Relaxed surfaces of Co2ZrAl (Fm-3m)

Miller indices refer to the conventional cell with roughly a = 6.1 Å. A slab's termination, or an adsorbate's site, needn't be the most stable one. Unless it was free, the lattice is the bulk crystal's, which may come from another functional.

A (110) slab (6 Al, 12 Co and 6 Zr atoms), relaxed in r2SCAN:
24
Lattice="4.3428 0 0 0 5.9559 0 0 0 25.8571" pbc="T T F"
Zr 0 0 7.436
Co 2.171 1.584 7.603
Al 0 2.978 7.555
Co 2.171 4.371 7.603
Al 2.171 0 9.619
Co 0 1.449 9.636
Co 0 4.507 9.636
Zr 2.171 2.978 9.717
Zr 0 0 11.836
Al 0 2.978 11.846
Co 2.171 1.479 11.851
Co 2.171 4.476 11.851
Al 2.171 0 14.011
Co 0 1.499 14.006
Zr 2.171 2.978 14.021
Co 0 4.457 14.006
Zr 0 0 16.14
Co 2.171 1.529 16.221
Al 0 2.978 16.238
Co 2.171 4.427 16.221
Al 2.171 0 18.302
Co 0 1.394 18.254
Co 0 4.562 18.254
Zr 2.171 2.978 18.421

A (331) slab (16 Al, 32 Co and 16 Zr atoms, net moment 0.2 μB), relaxed in r2SCAN:
64
Lattice="4.3428 0 0 0 18.3878 0 0 0 26.9566" pbc="T T F"
Co 0 16.474 7.7
Al 2.171 17.827 8.008
Co 0 0.808 8.266
Zr 2.171 2.377 8.492
Zr 0 11.439 8.711
Co 0 3.902 8.988
Co 2.171 13.039 9.039
Al 2.171 5.28 9.285
Al 0 14.432 9.328
Co 2.171 15.826 9.531
Co 0 6.63 9.64
Zr 2.171 8.24 9.844
Zr 0 17.321 10.019
Co 2.171 0.47 10.305
Co 0 9.659 10.395
Al 0 1.875 10.598
Al 2.171 11.055 10.693
Co 2.171 3.289 10.955
Co 0 12.455 11.018
Zr 0 4.761 11.367
Zr 2.171 13.93 11.41
Co 2.171 6.268 11.662
Co 0 15.359 11.763
Al 0 7.66 11.999
Al 2.171 16.834 12.071
Co 2.171 9.083 12.336
Co 0 18.298 12.439
Zr 2.171 1.363 12.762
Zr 0 10.523 12.825
Co 0 2.801 13.106
Co 2.171 11.964 13.167
Al 2.171 4.27 13.436
Al 0 13.421 13.52
Co 0 5.728 13.789
Co 2.171 14.891 13.85
Zr 2.171 7.169 14.132
Zr 0 16.329 14.195
Co 2.171 17.781 14.517
Co 0 8.609 14.62
Al 0 0.857 14.886
Al 2.171 10.031 14.958
Co 2.171 2.332 15.193
Co 0 11.423 15.294
Zr 0 3.762 15.547
Zr 2.171 12.931 15.589
Co 2.171 5.237 15.939
Co 0 14.402 16.001
Al 0 6.636 16.263
Al 2.171 15.816 16.358
Co 2.171 8.033 16.562
Co 0 17.221 16.652
Zr 2.171 0.371 16.938
Zr 0 9.452 17.113
Co 2.171 11.062 17.317
Co 0 1.865 17.426
Al 2.171 3.26 17.629
Al 0 12.412 17.672
Co 0 4.652 17.917
Co 2.171 13.789 17.969
Zr 2.171 6.252 18.245
Zr 0 15.315 18.464
Co 2.171 16.883 18.69
Al 0 18.253 18.948
Co 2.171 1.217 19.256

A (111) slab (6 Al, 12 Co and 6 Zr atoms), relaxed in r2SCAN with the first 8 atoms held:
24
Lattice="4.3428 0 0 0 7.3711 0 0 0 24.6498" pbc="T T F"
Zr 0 2.254 11.009
Zr 2.171 5.939 11.009
Co 2.171 3.457 11.886
Co 0 7.142 11.886
Al 2.171 0.974 12.764
Al 0 4.66 12.764
Co 0 2.177 13.641
Co 2.171 5.863 13.641
Zr 2.171 1.064 7.565
Zr 0 4.749 7.565
Co 0 2.305 8.471
Co 2.171 5.991 8.471
Al 2.171 3.515 9.215
Al 0 7.201 9.215
Co 2.171 1.054 10.068
Co 0 4.739 10.068
Zr 2.171 3.387 14.523
Zr 0 7.072 14.523
Co 2.171 0.876 15.537
Co 0 4.562 15.537
Al 0 2.125 16.188
Al 2.171 5.81 16.188
Co 2.171 3.297 16.977
Co 0 6.982 16.977

A (221) slab (12 Al, 24 Co and 12 Zr atoms, net moment 0.3 μB), relaxed in r2SCAN:
48
Lattice="4.3428 0 0 0 12.6787 0 0 0 27.2403" pbc="T T F"
Co 0 10.599 7.687
Zr 0 5.453 8.127
Al 2.171 11.914 8.154
Co 0 0.563 8.552
Co 2.171 7.01 8.629
Zr 2.171 2.124 8.934
Al 0 8.375 9.071
Co 2.171 9.738 9.431
Co 0 3.492 9.607
Al 2.171 4.849 10.051
Zr 0 11.168 10.089
Co 0 6.221 10.524
Co 2.171 12.656 10.554
Al 0 1.32 11.01
Zr 2.171 7.639 11.082
Co 2.171 2.697 11.501
Co 0 9.017 11.601
Zr 0 4.099 12.093
Al 2.171 10.448 12.078
Co 2.171 5.501 12.612
Co 0 11.851 12.615
Zr 2.171 0.576 13.101
Al 0 6.897 13.129
Co 0 1.963 13.614
Co 2.171 8.307 13.627
Al 2.171 3.373 14.112
Zr 0 9.694 14.139
Co 0 4.769 14.628
Co 2.171 11.098 14.625
Zr 2.171 6.171 15.148
Al 0 12.501 15.163
Co 2.171 1.253 15.639
Co 0 7.573 15.74
Zr 0 2.631 16.158
Al 2.171 8.95 16.231
Co 2.171 4.05 16.717
Co 0 10.293 16.687
Al 0 5.421 17.189
Zr 2.171 11.78 17.152
Co 2.171 6.778 17.634
Co 0 0.532 17.809
Al 2.171 1.895 18.17
Zr 0 8.147 18.306
Co 0 3.26 18.611
Co 2.171 9.708 18.688
Zr 2.171 4.817 19.113
Al 0 11.034 19.087
Co 2.171 12.35 19.553
